Relaxed structures: Pnma Cr3C2(001) on Fd-3m C(110)

3 cells of Cr3C2(001) on 5 of C(110), with [1-10] along [1-11]; the film is strained by +1.7% and −3.1% in the plane and +0.9% along its normal. The learned potential PET-MAD placed the film on the substrate, for up to three pairs of terminations. DFT then relaxed up to 6 Å on each side of the interface, with the rest of the substrate held and the rest of the film rigid, and the same atoms of each slab alone.

The interface (134 C, 36 Cr and 10 H atoms), relaxed in r2SCAN+rVV10:
180
Lattice="-5.0329 3.5588 0 -2.5165 -7.1176 0 0 0 38.4" pbc="T T F"
H -2.518 -5.921 6.666
H -6.292 -3.867 6.666
H -3.775 -3.867 6.666
H -5.034 -2.362 6.666
H -2.518 -2.362 6.666
H -6.292 -0.309 6.666
H -3.775 -0.309 6.666
H -1.259 -0.309 6.666
H -5.034 1.197 6.666
H -2.518 1.197 6.666
C -5.033 -5.32 7.577
C -2.517 -5.32 7.577
C -3.775 -4.467 7.577
C -5.033 -1.761 7.577
C -2.517 -1.761 7.577
C -6.291 -0.909 7.577
C -3.775 -0.909 7.577
C -1.258 -0.909 7.577
C -5.033 1.797 7.577
C -3.775 2.65 7.577
C -2.517 -6.232 8.806
C -6.292 -3.556 8.805
C -3.775 -3.556 8.805
C -1.259 -3.556 8.805
C -5.033 -2.673 8.806
C -2.517 -2.673 8.806
C -3.775 0.003 8.805
C -1.259 0.003 8.805
C -5.033 0.886 8.806
C -2.517 0.886 8.806
C -2.516 -5.339 10.062
C -3.775 -4.449 10.061
C -5.033 -1.78 10.062
C -2.516 -1.78 10.062
C -6.292 -0.89 10.061
C -3.775 -0.89 10.061
C -1.259 -0.89 10.061
C -5.033 1.778 10.062
C -2.516 1.778 10.062
C -3.775 2.669 10.061
C -2.517 -6.228 11.316
C -6.291 -3.559 11.316
C -3.775 -3.559 11.316
C -1.258 -3.559 11.316
C -5.033 -2.669 11.316
C -2.517 -2.669 11.316
C -3.775 0 11.316
C -1.258 0 11.316
C -5.033 0.89 11.316
C -2.517 0.89 11.316
C -2.517 -5.338 12.574
C -3.775 -4.448 12.574
C -5.033 -1.779 12.574
C -2.517 -1.779 12.574
C -6.291 -0.89 12.574
C -3.775 -0.89 12.574
C -1.258 -0.89 12.574
C -5.033 1.779 12.574
C -2.517 1.779 12.574
C -3.775 2.669 12.574
C -2.517 -6.228 13.832
C -6.291 -3.559 13.832
C -3.775 -3.559 13.832
C -1.258 -3.559 13.832
C -5.033 -2.669 13.832
C -2.517 -2.669 13.832
C -3.775 0 13.832
C -1.258 0 13.832
C -5.033 0.89 13.832
C -2.517 0.89 13.832
C -2.517 -5.338 15.091
C -3.775 -4.448 15.091
C -5.033 -1.779 15.091
C -2.517 -1.779 15.091
C -6.291 -0.89 15.091
C -3.775 -0.89 15.091
C -1.258 -0.89 15.091
C -5.033 1.779 15.091
C -2.517 1.779 15.091
C -3.775 2.669 15.091
C -2.517 -6.228 16.349
C -6.291 -3.559 16.349
C -3.775 -3.559 16.349
C -1.258 -3.559 16.349
C -5.033 -2.669 16.349
C -2.517 -2.669 16.349
C -3.775 0 16.349
C -1.258 0 16.349
C -5.033 0.89 16.349
C -2.517 0.89 16.349
C -5.027 -5.341 17.611
C -2.516 -5.343 17.613
C -3.775 -4.449 17.609
C -5.036 -1.774 17.612
C -2.522 -1.782 17.601
C -6.296 -0.891 17.609
C -3.773 -0.894 17.607
C -1.258 -0.897 17.602
C -5.031 1.775 17.596
C -3.77 2.665 17.607
C -5.032 0.858 18.844
C -2.513 -6.239 18.891
C -6.287 -3.544 18.892
C -3.783 -3.539 18.875
C -1.268 -3.538 18.856
C -5.041 -2.668 18.899
C -2.526 -2.668 18.854
C -3.768 -0.002 18.876
C -1.246 0.008 18.878
C -2.504 0.862 18.86
C -5.033 1.804 19.978
C -3.757 2.583 20.042
C -2.518 -5.297 20.087
C -3.76 -4.471 20.081
C -2.517 -1.785 20.102
C -5.037 -1.682 20.069
C -6.321 -0.875 20.102
C -3.767 -0.902 20.133
C -1.262 -0.945 20.062
C -2.513 1.759 20.104
Cr -4.995 -4.096 21.732
Cr -2.317 -3.042 21.75
Cr -5.009 1.948 21.844
Cr -5.175 -0.791 21.912
Cr -2.596 0.452 21.874
Cr -2.669 -5.512 22.092
C -4.142 -2.562 22.459
C -1.722 -1.354 22.52
C -6.741 -3.641 22.589
C -4.194 0.42 23.186
C -4.234 -5.501 23.284
C -1.695 -4.355 23.34
Cr -5.734 -2.459 23.648
Cr -3.274 -1.329 23.646
Cr -0.816 -0.122 23.705
Cr -3.529 2.156 23.948
Cr -3.516 -3.772 23.995
Cr -1.006 -2.619 23.968
C -7.115 -2.959 25.228
C -4.588 -1.768 25.201
C -2.105 -0.57 25.219
Cr -4.087 -5.74 25.433
Cr -6.592 -1.004 25.428
Cr -4.084 0.202 25.399
Cr -5.338 -3.391 25.994
Cr -2.818 -2.204 25.996
Cr -5.329 2.536 25.997
C -3.326 -4.165 26.283
C -5.833 0.569 26.284
C -3.331 1.768 26.289
Cr -2.301 -6.099 27.421
Cr -4.818 -1.354 27.421
Cr -2.301 -0.168 27.421
Cr -4.516 -4.889 27.806
Cr -1.999 -3.703 27.806
Cr -4.516 1.042 27.806
C -5.486 -3.128 28.019
C -2.969 -1.941 28.019
C -0.453 -0.755 28.019
C -3.007 -4.771 29.167
C -5.524 -0.026 29.167
C -3.007 1.161 29.167
Cr -6.485 -4.213 29.384
Cr -3.968 -3.027 29.384
Cr -1.452 -1.84 29.384
Cr -6.166 -1.84 29.639
Cr -3.65 -0.654 29.639
Cr -1.133 0.532 29.639
C -5.102 -3.848 30.946
C -2.586 -2.662 30.946
C -5.102 2.083 30.946
Cr -3.108 -4.562 31.165
Cr -5.624 0.183 31.165
Cr -3.108 1.37 31.165
Cr -6.98 -3.299 31.576
Cr -4.463 -2.113 31.576
Cr -1.947 -0.927 31.576
C -6.329 -1.503 31.724
C -3.813 -0.317 31.724
C -1.296 0.87 31.724

The slab of Fd-3m C(110) alone (110 C and 10 H atoms), relaxed in r2SCAN+rVV10:
120
Lattice="-5.0329 3.5588 0 -2.5165 -7.1176 0 0 0 26.88" pbc="T T F"
H -2.518 -5.921 6.792
H -6.292 -3.867 6.793
H -3.775 -3.867 6.793
H -5.034 -2.362 6.792
H -2.518 -2.362 6.792
H -6.292 -0.309 6.793
H -3.775 -0.309 6.793
H -1.259 -0.309 6.793
H -5.034 1.197 6.792
H -2.518 1.197 6.792
C -5.033 -5.32 7.704
C -2.517 -5.32 7.704
C -3.775 -4.467 7.704
C -5.033 -1.761 7.704
C -2.517 -1.761 7.704
C -6.291 -0.909 7.704
C -3.775 -0.909 7.704
C -1.258 -0.909 7.704
C -5.033 1.797 7.704
C -3.775 2.65 7.704
C -2.517 -6.232 8.932
C -6.292 -3.556 8.932
C -3.775 -3.556 8.932
C -1.259 -3.556 8.932
C -5.033 -2.673 8.932
C -2.517 -2.673 8.932
C -3.775 0.003 8.932
C -1.259 0.003 8.932
C -5.033 0.886 8.932
C -2.517 0.886 8.932
C -2.516 -5.339 10.188
C -3.775 -4.449 10.188
C -5.033 -1.78 10.188
C -2.516 -1.78 10.188
C -6.292 -0.89 10.188
C -3.775 -0.89 10.188
C -1.259 -0.89 10.188
C -5.033 1.778 10.188
C -2.516 1.778 10.188
C -3.775 2.669 10.188
C -2.517 -6.228 11.443
C -6.291 -3.559 11.443
C -3.775 -3.559 11.443
C -1.258 -3.559 11.443
C -5.033 -2.669 11.443
C -2.517 -2.669 11.443
C -3.775 0 11.443
C -1.258 0 11.443
C -5.033 0.89 11.443
C -2.517 0.89 11.443
C -2.517 -5.338 12.701
C -3.775 -4.448 12.701
C -5.033 -1.779 12.701
C -2.517 -1.779 12.701
C -6.291 -0.89 12.701
C -3.775 -0.89 12.701
C -1.258 -0.89 12.701
C -5.033 1.779 12.701
C -2.517 1.779 12.701
C -3.775 2.669 12.701
C -2.517 -6.228 13.959
C -6.291 -3.559 13.959
C -3.775 -3.559 13.959
C -1.258 -3.559 13.959
C -5.033 -2.669 13.959
C -2.517 -2.669 13.959
C -3.775 0 13.959
C -1.258 0 13.959
C -5.033 0.89 13.959
C -2.517 0.89 13.959
C -2.517 -5.338 15.217
C -3.775 -4.448 15.217
C -5.033 -1.779 15.217
C -2.517 -1.779 15.217
C -6.291 -0.89 15.217
C -3.775 -0.89 15.217
C -1.258 -0.89 15.217
C -5.033 1.779 15.217
C -2.517 1.779 15.217
C -3.775 2.669 15.217
C -2.517 -6.228 16.476
C -6.291 -3.559 16.476
C -3.775 -3.559 16.476
C -1.258 -3.559 16.476
C -5.033 -2.669 16.476
C -2.517 -2.669 16.476
C -3.775 0 16.476
C -1.258 0 16.476
C -5.033 0.89 16.476
C -2.517 0.89 16.476
C -5.033 -5.333 17.727
C -2.519 -5.332 17.725
C -3.776 -4.448 17.73
C -5.031 -1.777 17.73
C -2.513 -1.777 17.729
C -6.291 -0.892 17.728
C -3.772 -0.893 17.73
C -1.255 -0.891 17.729
C -5.031 1.782 17.728
C -3.776 2.67 17.733
C -2.517 -6.259 19.019
C -6.291 -3.52 19.026
C -3.771 -3.522 19.022
C -1.255 -3.522 19.022
C -5.03 -2.702 19.028
C -2.514 -2.701 19.024
C -3.773 0.038 19.024
C -1.259 0.039 19.022
C -5.031 0.861 19.025
C -2.516 0.861 19.025
C -5.033 -5.23 20.081
C -2.516 -5.229 20.075
C -3.775 -4.551 20.076
C -5.032 -1.669 20.08
C -2.512 -1.67 20.076
C -6.291 -0.992 20.078
C -3.772 -0.994 20.077
C -1.256 -0.989 20.078
C -5.03 1.892 20.079
C -3.772 2.57 20.081

The strained slab of Pnma Cr3C2(001) alone (24 C and 36 Cr atoms), relaxed in r2SCAN+rVV10:
60
Lattice="-5.0329 3.5588 0 -2.5165 -7.1176 0 0 0 23.04" pbc="T T F"
Cr -4.878 -4.234 6.624
Cr -2.362 -3.048 6.623
Cr -4.878 1.697 6.624
Cr -2.684 -5.439 6.819
Cr -5.201 -0.694 6.819
Cr -2.684 0.492 6.819
C -6.725 -3.652 7.037
C -4.209 -2.466 7.037
C -1.692 -1.28 7.037
C -4.204 -5.536 8.081
C -1.688 -4.35 8.081
C -4.204 0.395 8.081
Cr -5.768 -2.517 8.35
Cr -3.252 -1.331 8.35
Cr -0.735 -0.145 8.35
Cr -3.551 -3.736 8.681
Cr -1.035 -2.55 8.681
Cr -3.551 2.195 8.681
C -7.095 -2.988 9.867
C -4.578 -1.801 9.867
C -2.062 -0.615 9.867
Cr -4.067 -5.76 10.139
Cr -6.584 -1.014 10.139
Cr -4.067 0.172 10.139
Cr -5.321 -3.399 10.707
Cr -2.804 -2.213 10.707
Cr -5.321 2.532 10.707
C -3.317 -4.176 10.994
C -5.833 0.569 10.994
C -3.317 1.755 10.994
Cr -2.289 -6.109 12.131
Cr -4.806 -1.364 12.131
Cr -2.289 -0.177 12.131
Cr -4.503 -4.899 12.516
Cr -1.987 -3.713 12.516
Cr -4.503 1.032 12.516
C -5.473 -3.137 12.729
C -2.957 -1.951 12.729
C -0.441 -0.765 12.729
C -2.995 -4.78 13.877
C -5.512 -0.035 13.877
C -2.995 1.151 13.877
Cr -6.472 -4.223 14.094
Cr -3.956 -3.036 14.094
Cr -1.439 -1.85 14.094
Cr -6.154 -1.85 14.349
Cr -3.638 -0.664 14.349
Cr -1.121 0.523 14.349
C -5.09 -3.858 15.656
C -2.574 -2.672 15.656
C -5.09 2.073 15.656
Cr -3.095 -4.571 15.875
Cr -5.612 0.174 15.875
Cr -3.096 1.36 15.875
Cr -6.968 -3.309 16.286
Cr -4.451 -2.123 16.286
Cr -1.935 -0.936 16.286
C -6.317 -1.512 16.435
C -3.801 -0.326 16.435
C -1.284 0.86 16.435
